Relaxed structures from a DFT study of interstitial H near the interface of Hf0.5Zr0.5O2/SiO2 on Si(001)

They can include metastable forms and reference structures, such as a clean host or a free molecule. Learned potentials proposed many of the starting structures, and made any amorphous part.

A periodic cell (H9Hf34O260Si244Zr32, charge +1), relaxed in HSE06:
579
Lattice="10.8885 10.8885 0 -10.8885 10.8885 0 1.0861 -0.355 38.0228" pbc="T T T"
O -8.017 13.603 0.135
O -2.554 8.098 0.208
O 2.858 13.608 0.152
O -2.563 18.992 0.207
Si -1.418 9.256 0.28
Si -6.847 14.731 0.312
Si 4.03 14.736 0.297
Si -1.424 20.149 0.27
Si 1.621 1.713 0.443
Si 2.014 7.059 0.436
Si -6.772 9.382 0.44
Si 4.111 9.389 0.449
Si 1.598 12.614 0.425
Si 2.011 17.942 0.382
Si -3.675 6.965 0.513
Si -3.681 17.856 0.506
Si -1.708 3.565 0.633
Si -3.38 12.681 0.586
Si 7.504 12.679 0.591
Si -1.708 14.459 0.626
Si 0.244 8.15 1.582
Si -8.044 10.932 1.644
Si 2.831 10.944 1.635
Si 0.248 19.035 1.554
Si 3.036 5.447 1.747
Si -2.404 10.899 1.722
Si 8.484 10.898 1.722
Si -5.207 13.663 1.681
Si 5.672 13.669 1.671
Si 3.026 16.346 1.725
Si -2.571 5.379 1.818
Si -5.245 8.186 1.759
Si 5.643 8.189 1.76
Si -2.574 16.271 1.81
Si 0.112 2.754 1.859
Si 0.106 13.648 1.861
Si -1.1 6.787 3.018
Si -9.358 9.529 3.011
Si 1.536 9.539 3.019
Si -6.61 12.264 2.999
Si 4.274 12.267 2.992
Si -1.097 17.681 3.004
Si 1.561 4.148 3.086
Si -6.544 6.795 3.134
Si 4.351 6.8 3.143
Si -3.85 9.566 3.058
Si 7.039 9.568 3.06
Si 1.562 15.045 3.076
Si -1.1 1.286 3.196
Si -3.962 4.104 3.17
Si -1.101 12.178 3.197
Si -3.957 14.997 3.172
Si -2.534 2.704 4.442
Si -7.972 8.186 4.394
Si -2.481 8.163 4.385
Si 2.917 8.189 4.399
Si -5.25 10.912 4.397
Si 5.634 10.914 4.393
Si -7.955 13.624 4.395
Si -2.534 13.593 4.444
Si 2.93 13.628 4.387
Si 0.216 16.376 4.448
Si -2.478 19.05 4.38
Si -5.243 5.465 4.546
Si 0.217 5.484 4.456
Si -10.628 10.833 4.504
Si 0.257 10.839 4.508
Si -5.239 16.353 4.551
Si -1.154 4.086 5.782
Si 4.256 4.08 5.815
Si -3.83 6.833 5.814
Si 1.573 6.843 5.791
Si -6.6 9.54 5.769
Si -1.149 9.496 5.806
Si 4.291 9.543 5.771
Si 6.986 12.25 5.787
Si -9.28 12.256 5.798
Si -3.901 12.251 5.789
Si 1.609 12.262 5.797
Si -1.152 14.979 5.779
Si 4.254 14.968 5.812
Si -3.825 17.724 5.814
Si 1.572 17.731 5.787
Si -1.148 20.383 5.803
Si 0.217 2.726 7.141
Si 2.914 5.471 7.146
Si -5.224 8.191 7.146
Si 5.666 8.191 7.146
Si -2.521 10.886 7.123
Si 8.367 10.884 7.12
Si -5.246 13.616 7.149
Si 0.217 13.618 7.14
Si 5.641 13.617 7.146
Si 2.913 16.36 7.143
Si -2.493 5.447 7.172
Si 0.211 8.157 7.174
Si -7.932 10.904 7.168
Si 2.955 10.906 7.167
Si -2.491 16.336 7.172
Si 0.211 19.045 7.172
Si -1.17 1.361 8.482
Si -3.887 4.082 8.504
Si 1.563 4.114 8.497
Si -6.591 6.81 8.497
Si -1.142 6.806 8.543
Si 4.299 6.811 8.498
Si -9.314 9.528 8.505
Si -3.858 9.547 8.509
Si 1.575 9.53 8.504
Si 7.031 9.547 8.509
Si -6.571 12.266 8.531
Si -1.168 12.251 8.482
Si 4.318 12.268 8.53
Si -3.885 14.971 8.504
Si 1.564 15.004 8.497
Si -1.14 17.695 8.543
Si 2.956 2.785 9.844
Si 0.173 10.87 9.834
Si 11.06 10.868 9.834
Si 2.957 13.674 9.843
Si -5.238 5.447 9.867
Si 0.214 5.443 9.892
Si 5.652 5.447 9.867
Si -7.933 8.181 9.865
Si -2.519 8.178 9.884
Si 2.956 8.182 9.864
Si 8.371 8.178 9.885
Si -5.191 10.913 9.877
Si 5.698 10.914 9.876
Si -2.536 13.597 9.861
Si 8.352 13.596 9.86
Si 0.214 16.331 9.893
Si 1.564 1.379 11.077
Si 1.565 12.268 11.077
Si -1.2 4.086 11.201
Si -3.898 6.818 11.223
Si 1.589 6.823 11.223
Si 6.991 6.817 11.224
Si -6.53 9.534 11.204
Si 4.359 9.535 11.203
Si -1.2 14.975 11.202
Si 1.589 17.711 11.224
Si 4.319 4.107 11.276
Si -1.179 9.54 11.269
Si 9.709 9.54 11.27
Si -3.858 12.249 11.293
Si 7.031 12.249 11.293
Si 4.319 14.996 11.276
Si 0.177 2.655 12.437
Si -7.918 10.975 12.405
Si 2.971 10.975 12.405
Si 0.177 13.544 12.437
Si -2.547 5.466 12.576
Si 2.969 5.52 12.611
Si -5.203 8.182 12.639
Si 0.223 8.176 12.582
Si 5.686 8.183 12.638
Si -2.548 16.353 12.578
Si 2.969 16.408 12.612
Si 0.223 19.064 12.583
Si -2.553 10.852 12.702
Si 8.335 10.852 12.703
Si -5.208 13.622 12.663
Si 5.681 13.621 12.663
Si 1.534 4.046 13.708
Si -9.217 9.607 13.748
Si 1.671 9.608 13.748
Si 1.534 14.934 13.709
Si -1.156 6.821 13.931
Si -6.607 12.205 13.93
Si -1.099 12.214 13.932
Si 4.282 12.205 13.931
Si 9.789 12.214 13.933
Si -1.156 17.708 13.932
Si -3.874 15.015 14.031
Si 7.016 15.016 14.027
Si -6.632 6.925 14.055
Si 4.256 6.927 14.054
Si -3.88 9.482 14.155
Si 7.008 9.482 14.155
Si 2.625 2.524 15.068
Si 0.048 5.184 15.065
Si 2.625 13.412 15.069
Si 0.047 16.071 15.066
Si 0.567 0.191 15.166
Si -2.161 2.975 15.19
Si -7.604 8.783 15.221
Si 3.283 8.783 15.222
Si -5.786 10.407 15.232
Si 5.102 10.407 15.233
Si 0.567 11.079 15.166
Si -2.16 13.86 15.192
Si -5.029 5.772 15.321
Si 5.858 5.774 15.321
Si -2.643 7.85 15.47
Si 8.245 7.85 15.47
O 1.567 1.402 15.604
O 1.567 12.29 15.604
O -1.045 4.089 15.67
O -1.045 14.976 15.671
O -3.821 6.769 15.774
O 7.067 6.77 15.774
H 0.833 5.808 16.152
H 0.832 16.696 16.153
O 3.051 3.334 16.41
O 3.051 14.222 16.411
O -2.711 13.095 16.528
O 8.17 13.103 16.526
O 0.328 10.261 16.57
H -5.507 10.835 16.633
H 5.381 10.834 16.633
O 0.329 21.149 16.57
O 5.125 5.415 16.731
O 2.504 8.667 16.693
O 5.133 16.294 16.732
O 2.507 19.556 16.693
O -1.973 8.109 16.958
O -1.972 18.999 16.957
Si 1.299 9.377 17.539
Si 1.301 20.265 17.538
O 6.477 14.447 17.937
O -4.407 14.456 17.914
Si 2.588 3.398 17.956
O -0.844 5.942 18.001
Si -3.023 13.627 18.02
Si 7.867 13.626 18.023
Si 2.587 14.288 17.956
O -0.846 16.83 18
O 1.072 4.007 18.084
Si 5.315 4.66 18.135
O 1.07 14.894 18.082
Si 5.315 15.547 18.14
Si -1.091 7.53 18.2
O 0.346 8.268 18.228
Si -1.089 18.419 18.198
O 0.349 19.154 18.225
O -1.661 3.505 18.503
O -1.663 14.393 18.504
O 3.828 4.217 18.636
Si -0.382 4.521 18.643
O -8.233 12.808 18.577
O 2.655 12.809 18.579
O 3.825 15.109 18.637
Si -0.384 15.409 18.642
O -8.91 10.274 18.704
O 1.977 10.275 18.703
O -3.419 12.424 18.998
O 7.487 12.412 18.992
O -4.959 5.587 19.319
O 5.933 5.583 19.316
Si -8.827 11.664 19.529
Si 2.061 11.665 19.53
O -1.859 7.769 19.64
O -1.854 18.662 19.639
O 0.556 1.266 19.91
O 0.556 12.155 19.911
O -4.238 10.115 20.003
O 6.655 10.112 20.002
O -0.167 4.759 20.221
O -0.166 15.648 20.219
Si -3.364 11.468 20.282
Si 7.53 11.464 20.283
O -1.774 11.16 20.483
O 9.118 11.154 20.494
Si -4.517 5.224 20.833
Si -4.518 16.112 20.832
O -7.958 11.51 20.879
O 2.93 11.51 20.88
Si -0.5 1.041 21.083
O -3.067 4.588 21.121
Si -0.505 11.931 21.08
O -3.068 15.48 21.125
Si -1.681 8.016 21.235
Si -1.676 18.908 21.234
Hf -4.889 8.825 21.321
Hf 6 8.825 21.32
O -4.534 6.695 21.533
O 6.352 6.697 21.528
O -5.607 15.077 21.477
O 5.284 15.077 21.481
O -0.511 8.974 21.614
O -0.509 19.867 21.62
O 3.26 5.792 21.716
O -3.822 12.132 21.673
O 7.066 12.133 21.669
O 3.262 16.68 21.721
Zr -1.163 4.494 21.832
Zr -1.16 15.382 21.831
O -0.853 2.429 21.917
O 4.154 8.268 21.946
O -0.855 13.319 21.916
O -6.732 8.267 21.953
O -3.029 8.591 22.045
O 7.862 8.59 22.042
O -1.552 6.617 22.101
O -1.546 17.507 22.097
O 2.849 3.183 22.206
Si 3.891 4.397 22.236
O 1.561 7.722 22.196
O 2.854 14.071 22.209
Si 3.895 15.286 22.242
O 1.563 18.61 22.2
O 0.162 0.308 22.372
Si 3.025 7.216 22.422
O 0.149 11.193 22.371
Si 3.027 18.103 22.428
O -5.446 10.273 22.622
O 5.438 10.277 22.617
Hf -7.761 11.963 22.786
Hf 3.132 11.964 22.786
O 0.396 4.814 23.188
Zr 0.697 9.257 23.153
O 0.396 15.702 23.186
Zr 0.701 20.144 23.159
O -8.291 10.003 23.316
O 2.594 10.002 23.311
Zr -3.304 6.657 23.362
Zr -3.298 17.547 23.353
Hf -4.307 11.768 23.563
Hf 6.584 11.769 23.56
O -6.011 12.828 23.604
O 4.881 12.831 23.607
O 1.594 1.853 23.771
O 1.59 12.738 23.76
O 3.847 4.619 23.894
O -4.421 5.04 23.877
O 3.847 15.507 23.899
O -4.418 15.928 23.869
Hf -0.45 1.579 23.972
O -2.033 4.897 23.977
Hf -0.451 12.467 23.972
O -2.479 12.893 24.042
O 8.411 12.893 24.041
O -2.032 15.788 23.974
O 3.344 7.229 24.094
O -5.007 7.628 24.11
O 5.883 7.629 24.098
O 3.346 18.116 24.099
Hf 1.849 3.859 24.219
Zr -6.442 9.221 24.168
Zr 4.445 9.224 24.163
Hf 1.848 14.743 24.218
O 0.58 7.857 24.715
O 0.582 18.746 24.719
Zr -0.465 6.046 24.779
O -2.166 7.462 24.837
O -0.256 10.667 24.793
O 10.631 10.667 24.792
Zr -0.461 16.938 24.775
O -2.168 18.356 24.828
O -4.648 10.185 24.945
O 6.239 10.185 24.938
Hf 5.048 5.948 25.027
Hf 5.04 16.834 25.044
O -7.177 11.236 25.141
O 3.71 11.232 25.135
Zr -3.377 14.529 25.067
Zr 7.511 14.529 25.071
O 0.111 3.094 25.307
O 0.113 13.977 25.306
O 1.385 5.507 25.499
O 1.384 16.392 25.499
O -4.321 12.602 25.564
O 6.572 12.598 25.566
Zr -6.354 13.104 25.763
Zr 4.535 13.104 25.764
O 2.705 13.921 25.947
O 2.704 3.046 25.958
Hf 2.142 7.35 26.05
O -5.301 14.936 25.985
O 5.586 14.931 25.989
O -7.187 8.79 26.082
O 3.701 8.787 26.078
Hf 2.149 18.228 26.066
O -4.184 6.288 26.386
O 6.699 6.294 26.382
O 3.756 6.057 26.555
O -2.255 9.765 26.589
O 8.627 9.772 26.581
O 3.758 16.951 26.572
O -1.094 6.016 26.664
O -1.105 16.907 26.655
Hf -2.58 7.589 26.842
Hf 8.305 7.599 26.832
Hf -0.348 10.467 26.836
Hf 10.538 10.462 26.835
Zr -4.05 10.648 26.809
Zr 6.834 10.661 26.803
O 1.466 0.802 26.929
O 1.269 9.139 26.935
O 1.469 11.687 26.932
O 1.27 20.032 26.935
O -2.9 3.763 26.973
Zr -7.862 10.489 26.97
Zr 3.031 10.49 26.968
O -2.902 14.654 26.971
O -0.943 1.49 27.123
O -0.945 12.377 27.124
Hf 0.923 2.738 27.197
Hf 0.931 13.627 27.204
O -6.181 11.813 27.408
O 4.711 11.802 27.402
O -4.356 8.817 27.627
O 6.524 8.828 27.626
Zr -4.384 15.829 27.943
Zr -4.39 4.938 27.95
O 1.902 6.888 28.1
O -0.922 7.923 28.122
O 1.89 17.78 28.109
O -0.928 18.822 28.101
O -3.614 12.047 28.232
O 7.271 12.046 28.239
O -0.498 3.933 28.276
O -0.498 14.828 28.264
O 2.233 3.783 28.412
O 2.246 14.667 28.389
Zr 3.362 5.486 28.494
Hf -2.011 13.415 28.455
Hf 8.872 13.409 28.456
O -5.984 14.573 28.515
O 4.912 14.566 28.522
O -2.86 6.18 28.61
Zr 3.35 16.38 28.559
O -2.867 17.075 28.605
Hf -0.928 5.877 28.825
Hf -0.933 16.771 28.812
O -5.684 6.414 28.914
O 5.187 6.423 28.903
O -0.269 10.342 28.934
O 10.608 10.343 28.933
O -8.124 9.712 28.955
O 2.773 9.709 28.956
Zr 0.824 8.527 29.05
Zr 0.815 19.416 29.052
Zr -5.278 12.79 29.255
Zr 5.602 12.791 29.265
O 0.922 1.86 29.449
Hf 5.766 8.352 29.448
O 0.908 12.771 29.447
Hf -5.105 8.336 29.458
O -3.599 14.361 29.479
O 7.299 14.368 29.483
O -5.481 10.465 29.696
O 5.395 10.471 29.71
O -7.139 12.391 29.977
O 3.732 12.402 29.963
O 0.202 6.94 30.207
O 0.169 17.839 30.194
Hf 2.357 2.934 30.267
O -1.643 12.77 30.342
O 9.259 12.777 30.344
Hf 2.353 13.867 30.279
O 2.923 5.14 30.442
O 2.889 15.997 30.445
O -3.505 8.213 30.463
O 7.359 8.22 30.463
Hf -7.268 10.355 30.585
Hf 3.602 10.383 30.591
Zr -0.011 11.391 30.656
Zr 10.873 11.372 30.663
O -1.346 15.552 30.828
O -1.332 4.686 30.853
O -6.461 8.479 30.973
O 4.419 8.487 30.987
O 0.896 9.37 30.972
O 0.888 20.259 30.972
O -5.05 13.418 31.333
O 5.845 13.406 31.331
Zr -2.968 14.146 31.482
Zr 7.919 14.15 31.481
O 1.971 0.875 31.694
O 1.081 3.729 31.7
O 1.971 11.743 31.682
O 1.055 14.583 31.735
Si -3.172 8.421 32.024
Si 7.705 8.432 32.021
Si -0.31 15.394 32.046
Si -0.286 4.519 32.058
O 3.504 14.281 32.14
O 3.505 3.408 32.164
O -3.802 4.952 32.181
Hf 0.267 7.89 32.222
O -3.819 15.845 32.171
Hf 0.265 18.759 32.225
O -1.711 7.86 32.282
O 2.399 18.116 32.342
O -1.728 18.756 32.283
Zr 2.549 5.251 32.383
O 2.42 7.253 32.381
O -3.413 9.969 32.395
O 7.457 9.977 32.4
O -1.011 11.018 32.373
O 9.871 11.005 32.373
Si -6.053 13.514 32.608
Si 4.83 13.507 32.602
Zr 2.51 16.083 32.552
O 0.407 5.824 32.716
O -3.088 12.612 32.711
O 7.82 12.622 32.718
O 0.339 16.712 32.698
O -7.64 9.865 32.766
O 3.237 9.859 32.789
O -4.364 7.612 32.861
O 6.493 7.621 32.853
O 4.729 5.975 33.038
Hf -6.823 7.963 33.04
Hf 4.119 8.006 33.021
Si -2.483 11.155 33.014
Si 8.402 11.155 33.018
O -6.62 12.048 33.019
O 4.265 12.028 32.983
O 4.75 16.864 33.049
Si -8.117 11.38 33.073
Si 2.758 11.383 33.078
O -1.061 3.604 33.18
Si -4.494 5.964 33.198
Si 6.384 5.964 33.19
O -1.11 14.49 33.165
O 5.424 14.222 33.94
O 0.285 8.749 34.013
O -5.468 14.237 33.955
O 0.291 19.612 34.015
O 1.967 0.786 34.41
O 1.929 11.684 34.393
O 2.444 16.132 34.504
O 2.533 5.201 34.601
O -3.685 5.852 34.608
O -2.652 10.974 34.635
O 8.245 10.973 34.637
O -3.705 16.754 34.603
Si -0.89 3.446 34.836
Si -0.904 14.333 34.824
O 3.459 7.66 34.904
O 3.418 18.543 34.897
H 2.881 4.406 35.044
O 0.644 2.893 35.191
O 0.617 13.773 35.175
O -1.616 7.464 35.34
O -2.107 13.405 35.336
O 8.813 13.395 35.344
O -1.626 18.358 35.336
O 3.432 2.687 35.419
O -1.243 4.916 35.39
Si -0.14 8.164 35.442
O 3.482 13.437 35.422
O -1.265 15.803 35.378
Si 1.957 12.845 35.537
Si -5.77 13.707 35.48
Si 5.107 13.7 35.468
Si 2.452 17.383 35.53
Si -0.135 19.039 35.453
Si 1.953 1.934 35.552
Si -2.396 6.064 35.58
Si 2.488 6.579 35.59
O -4.707 12.474 35.612
O 6.205 12.484 35.605
Si -2.403 16.959 35.573
O 0.955 7 35.747
Si -3.085 12.147 35.654
Si 7.811 12.148 35.657
O 0.942 17.893 35.813
O -0.057 9.209 36.703
O -5.456 14.709 36.721
O 5.434 14.697 36.715
O -0.084 20.118 36.695
O 1.921 1.229 36.998
O 2.871 5.944 37.019
O 1.879 12.147 36.995
O 2.88 16.816 36.989
O -3.012 6.003 37.075
O -3.025 16.897 37.068
O -2.749 11.701 37.155
O 8.151 11.699 37.157
H -0.155 3.636 37.321
H -5.042 9.604 37.252
H 5.834 9.597 37.251
H -0.154 14.524 37.313
O -6.775 7.904 37.986
O 4.108 7.901 38
